Relaxed point defects in BaYCuS3 (Cmcm)

Each is one defect in a periodic cell, named by the atoms that it adds and removes. Nearby atoms may have rearranged, and its site needn't be the most stable one. Unless it was free, the lattice is the bulk crystal's, which may come from another functional.

One S vacancy (Ba10Cu10S29Y10, charge +2), relaxed in r2SCAN:
59
Lattice="0 0 10.2418 -10.0306 -6.7619 0 10.0306 -6.7619 0" pbc="T T T"
Y -2.048 -6.779 0.058
Y 2.049 -6.779 0.055
S -2.016 -11.776 0.61
S 2.018 -11.775 0.612
S -4.006 -5.003 0.648
S 4.008 -5.004 0.646
S 0.001 -5.041 0.665
Ba 0 -10.142 2.348
Ba -3.998 -10.042 2.52
Ba 4.002 -10.045 2.522
Ba -1.999 -3.26 2.51
Ba 2.001 -3.26 2.504
S 0 -0.85 2.545
S -1.99 -7.655 2.627
S 1.991 -7.658 2.625
S -6.023 -7.623 2.563
S 6.024 -7.622 2.562
Cu -8.018 -6.306 2.562
Cu -4.019 -6.315 2.551
Cu 0.001 -6.345 2.601
Cu 4.02 -6.315 2.55
Cu 8.018 -6.304 2.562
S -4.082 -4.925 4.436
S 4.083 -4.924 4.435
S -1.983 -11.699 4.459
S 1.983 -11.701 4.459
S 0 -5.067 4.53
Y 0.001 -13.504 5.1
Y -6.073 -6.773 5.117
Y 6.075 -6.772 5.116
Y -2.212 -6.575 5.068
Y 2.213 -6.573 5.065
S -3.955 -8.529 5.763
S 3.957 -8.527 5.762
S -2.001 -1.779 5.754
S 2.004 -1.78 5.755
Ba -0.001 -3.437 7.641
S 0.001 -12.644 7.665
Cu -4.018 -7.25 7.688
Cu 4.015 -7.25 7.688
Cu -8.026 -7.211 7.666
Cu 8.027 -7.211 7.666
S 1.999 -5.951 7.665
S -5.995 -5.922 7.674
S -2.001 -5.948 7.666
S 5.994 -5.922 7.673
Ba -4.011 -3.458 7.679
Ba 4.012 -3.459 7.683
Ba -2.094 -10.319 7.797
Ba 2.093 -10.316 7.796
Cu -0.001 -6.912 7.995
S -0.001 -8.57 9.518
S -4.016 -8.561 9.609
S 4.016 -8.563 9.608
S -2.006 -1.799 9.566
S 2.007 -1.798 9.567
Y -6.021 -6.787 10.235
Y 6.023 -6.789 10.234
Y 0.001 -0.041 10.211

One S vacancy (Ba10Cu10S29Y10), relaxed in r2SCAN:
59
Lattice="0 0 10.2418 -10.0306 -6.7619 0 10.0306 -6.7619 0" pbc="T T T"
Y -6.017 -6.777 0.028
Y -2.008 -6.753 0.002
Y 2.01 -6.754 0.002
Y 6.019 -6.781 0.028
S -1.995 -11.798 0.687
S 1.992 -11.802 0.691
S -4.007 -4.982 0.655
S 0.002 -4.964 0.662
S 4.01 -4.984 0.654
Ba -3.987 -10.102 2.558
Ba 3.985 -10.102 2.563
Ba 0.002 -9.996 2.561
S -5.964 -7.681 2.559
S 5.974 -7.68 2.562
S -2.005 -7.621 2.561
S 2.009 -7.621 2.559
Cu -8.789 -6.293 2.561
Cu -4.022 -6.326 2.56
Cu 0.003 -6.31 2.56
Cu 4.028 -6.326 2.56
Cu 8.775 -6.3 2.561
Ba -2.015 -3.255 2.565
Ba 2.018 -3.253 2.555
S -1.994 -11.8 4.432
S 1.993 -11.799 4.434
S -4.01 -4.983 4.466
S 0.001 -4.964 4.458
S 4.008 -4.982 4.465
Y -6.019 -6.781 5.091
Y -2.009 -6.754 5.119
Y 2.009 -6.753 5.117
Y 6.017 -6.777 5.094
Y 0 -13.516 5.165
S -4.003 -8.541 5.776
S 0.001 -8.529 5.769
S 4.004 -8.542 5.773
S -1.992 -1.786 5.755
S 1.992 -1.79 5.756
S -0.001 -12.648 7.679
Ba -2.007 -10.228 7.679
Ba 2.004 -10.229 7.682
Cu -8.031 -7.227 7.68
Cu -4.018 -7.209 7.682
Cu 0.001 -7.204 7.681
Cu 4.018 -7.209 7.68
Cu 8.029 -7.228 7.682
S -6.033 -5.912 7.681
S -2.007 -5.888 7.681
S 2.008 -5.888 7.681
S 6.031 -5.911 7.682
Ba -4.02 -3.478 7.676
Ba -0.003 -3.479 7.681
Ba 4.025 -3.477 7.686
S -4.004 -8.541 9.589
S 0 -8.53 9.592
S 4.004 -8.543 9.585
S -1.993 -1.79 9.606
S 1.992 -1.786 9.607
Y -0.002 -13.517 10.198

One S vacancy (Ba10Cu10S29Y10, charge +1, atomic moments summing to 0.4 μB), loosely relaxed in r2SCAN:
59
Lattice="0 0 10.2418 -10.0306 -6.7619 0 10.0306 -6.7619 0" pbc="T T T"
Y -2.007 -6.768 0.025
Y 2.007 -6.767 0.025
S -2.014 -11.769 0.617
S 2.015 -11.766 0.618
S -4 -5.003 0.655
S 0.001 -5.016 0.671
S 4.001 -5.003 0.655
Ba -0.002 -10.107 2.398
Ba -4.01 -10.059 2.546
Ba 4.015 -10.058 2.548
Ba -1.991 -3.284 2.536
Ba 1.991 -3.282 2.533
S 0.001 -0.85 2.548
S -1.984 -7.659 2.606
S 1.985 -7.661 2.606
S -6.015 -7.624 2.564
S 6.017 -7.624 2.563
Cu -8.015 -6.306 2.559
Cu -3.993 -6.322 2.564
Cu 0.001 -6.337 2.602
Cu 3.994 -6.322 2.563
Cu 8.016 -6.306 2.559
S -1.988 -11.711 4.46
S 1.989 -11.71 4.46
S -4.017 -4.973 4.469
S 0.001 -4.993 4.493
S 4.018 -4.973 4.469
Y 0.001 -13.503 5.107
Y -6.045 -6.763 5.122
Y 6.046 -6.764 5.121
Y -2.074 -6.67 5.114
Y 2.076 -6.67 5.113
S -3.982 -8.522 5.768
S 3.983 -8.522 5.766
S -1.999 -1.77 5.761
S 2.002 -1.77 5.76
S 0.001 -12.642 7.669
Ba -2.02 -10.233 7.732
Ba 2.02 -10.229 7.727
Cu -8.025 -7.207 7.673
Cu -4.01 -7.216 7.688
Cu -0.001 -7.15 7.701
Cu 4.009 -7.218 7.688
Cu 8.026 -7.207 7.673
S -6.009 -5.897 7.68
S -1.984 -5.927 7.69
S 1.984 -5.929 7.689
S 6.008 -5.899 7.679
Ba -4.007 -3.465 7.68
Ba 0.003 -3.469 7.667
Ba 4.003 -3.465 7.682
S -0.001 -8.541 9.538
S -4.008 -8.544 9.603
S 4.008 -8.547 9.604
S -2.009 -1.785 9.578
S 2.009 -1.784 9.579
Y -6.01 -6.777 10.238
Y 6.01 -6.778 10.238
Y 0.001 -0.031 10.217

One S vacancy (Ba10Cu10S29Y10, charge +2), relaxed in HSE06:
59
Lattice="0 0 10.2418 -10.0306 -6.7619 0 10.0306 -6.7619 0" pbc="T T T"
Y -2.046 -6.785 0.052
Y 2.046 -6.786 0.052
S -2.016 -11.774 0.586
S 2.019 -11.773 0.586
S 0.001 -5.051 0.64
S -4.002 -5.008 0.625
S 4.004 -5.009 0.623
Ba -0.001 -10.157 2.341
Ba -4.003 -10.056 2.511
Ba 4.007 -10.057 2.512
Cu -4.027 -6.327 2.544
Cu 4.026 -6.328 2.543
Cu 8.018 -6.313 2.55
Ba -1.997 -3.276 2.487
Ba 1.997 -3.276 2.481
S 0 -0.867 2.543
S -1.998 -7.678 2.622
S 1.998 -7.682 2.622
S -6.027 -7.647 2.561
S 6.027 -7.646 2.56
Cu 0.001 -6.372 2.582
Cu -8.019 -6.313 2.55
S -4.094 -4.92 4.44
S 4.094 -4.919 4.438
S -1.986 -11.708 4.466
S 1.986 -11.709 4.466
S -0.001 -5.102 4.543
Y 0 -13.497 5.101
Y -6.078 -6.773 5.116
Y 6.081 -6.772 5.115
Y -2.235 -6.57 5.061
Y 2.235 -6.569 5.058
S 3.969 -8.513 5.749
S -1.994 -1.774 5.747
S 1.997 -1.775 5.748
S -3.966 -8.516 5.752
S 0.001 -12.622 7.673
Cu -8.027 -7.201 7.677
Cu -4.015 -7.237 7.697
Cu 4.015 -7.237 7.696
Cu 8.029 -7.201 7.676
S -5.992 -5.905 7.681
S -2.007 -5.907 7.66
S 2.008 -5.909 7.66
S 5.994 -5.905 7.68
Ba -4.007 -3.438 7.691
Ba -0.002 -3.422 7.651
Ba 4.01 -3.44 7.695
Ba -2.104 -10.324 7.845
Ba 2.103 -10.322 7.844
Cu 0 -6.884 8
S -0.001 -8.57 9.525
S -4.017 -8.563 9.63
S 4.017 -8.565 9.63
S -2.008 -1.793 9.593
S 2.008 -1.792 9.594
Y -6.012 -6.789 10.239
Y 6.015 -6.79 10.237
Y 0 -0.042 10.212

One S vacancy (Ba10Cu10S29Y10, charge +1, atomic moments summing to 0.3 μB), relaxed in HSE06:
59
Lattice="0 0 10.2418 -10.0306 -6.7619 0 10.0306 -6.7619 0" pbc="T T T"
Y -6.012 -6.776 0
Y -2.006 -6.775 0.022
Y 2.005 -6.775 0.022
Y 6.012 -6.778 -0.001
S -2.017 -11.768 0.605
S 2.019 -11.766 0.607
S -3.997 -5.008 0.645
S 3.998 -5.008 0.645
S 0.001 -5.02 0.659
Ba -0.001 -10.139 2.39
Ba -4.004 -10.071 2.545
Ba 4.008 -10.071 2.545
Ba -1.992 -3.286 2.532
Ba 1.992 -3.285 2.531
S -1.99 -7.686 2.607
S 1.989 -7.689 2.608
S -6.018 -7.648 2.568
S 6.019 -7.647 2.567
Cu 0 -6.365 2.589
Cu -8.017 -6.318 2.558
Cu -3.998 -6.339 2.563
Cu 3.997 -6.339 2.562
Cu 8.017 -6.317 2.558
S 0 -0.872 2.552
S -1.993 -11.717 4.475
S 1.993 -11.717 4.476
S -4.033 -4.963 4.472
S 0 -5.02 4.501
S 4.034 -4.963 4.471
Y 0.001 -13.503 5.113
Y -6.045 -6.765 5.125
Y 6.046 -6.764 5.124
Y -2.111 -6.653 5.101
Y 2.112 -6.652 5.1
S -3.984 -8.523 5.761
S 3.986 -8.522 5.758
S -2 -1.764 5.754
S 2.002 -1.764 5.755
S 0.001 -12.613 7.675
Ba 2.036 -10.244 7.749
Cu -8.025 -7.187 7.677
Cu -4.011 -7.203 7.689
Cu 4.012 -7.205 7.689
Cu 8.028 -7.188 7.677
Cu 0.001 -7.134 7.681
S -6.004 -5.873 7.684
S -1.992 -5.895 7.677
S 1.994 -5.898 7.677
S 6.005 -5.875 7.683
Ba -3.995 -3.443 7.685
Ba 0.002 -3.445 7.67
Ba 3.992 -3.443 7.685
Ba -2.035 -10.249 7.753
S 0 -8.55 9.531
S -4.009 -8.547 9.613
S 4.008 -8.548 9.613
S -2.008 -1.778 9.593
S 2.008 -1.777 9.593
Y 0.001 -0.023 10.22

One S vacancy (Ba10Cu10S29Y10), relaxed in HSE06:
59
Lattice="0 0 10.2418 -10.0306 -6.7619 0 10.0306 -6.7619 0" pbc="T T T"
Y -6.009 -6.766 0.004
Y -1.993 -6.766 0.001
Y 1.992 -6.766 0.001
Y 6.008 -6.768 0.003
S -2.015 -11.764 0.623
S 2.016 -11.762 0.626
S -4.003 -5.002 0.659
S 0.001 -5.002 0.66
S 4.003 -5 0.659
Ba 0 -10.108 2.418
Ba -4.013 -10.072 2.569
Ba 4.014 -10.072 2.569
S -1.988 -7.68 2.599
S 1.989 -7.682 2.6
S -6.018 -7.65 2.573
S 6.019 -7.649 2.572
Cu 0 -6.357 2.587
Cu -8.021 -6.321 2.564
Cu -3.993 -6.339 2.577
Cu 3.992 -6.34 2.576
Cu 8.022 -6.321 2.563
Ba -2.003 -3.303 2.56
Ba 2.003 -3.302 2.559
S 0.001 -0.881 2.56
S -1.992 -11.72 4.476
S 1.992 -11.721 4.478
S -4.009 -4.98 4.493
S 0 -4.971 4.473
S 4.011 -4.981 4.491
Y 0.001 -13.506 5.123
Y -6.025 -6.751 5.133
Y 6.026 -6.751 5.132
Y -2.015 -6.715 5.146
Y 2.018 -6.712 5.146
S -4.003 -8.517 5.765
S 4.005 -8.517 5.761
S -2 -1.758 5.764
S 2.003 -1.757 5.763
Cu 0.001 -7.437 7.322
S 0.001 -12.608 7.682
Ba -1.997 -10.191 7.699
Ba 1.999 -10.187 7.694
Cu -8.029 -7.181 7.684
Cu -4.014 -7.177 7.69
Cu 4.016 -7.179 7.689
Cu 8.032 -7.182 7.684
S -6.022 -5.855 7.69
S -2.007 -5.874 7.697
S 2.01 -5.876 7.699
S 6.023 -5.857 7.689
Ba -4.003 -3.451 7.683
Ba 0.004 -3.474 7.683
Ba 3.998 -3.451 7.679
S 0 -8.517 9.547
S -4.012 -8.536 9.607
S 4.009 -8.538 9.607
S -2.007 -1.771 9.599
S 2.007 -1.77 9.599
Y 0.001 -0.014 10.229
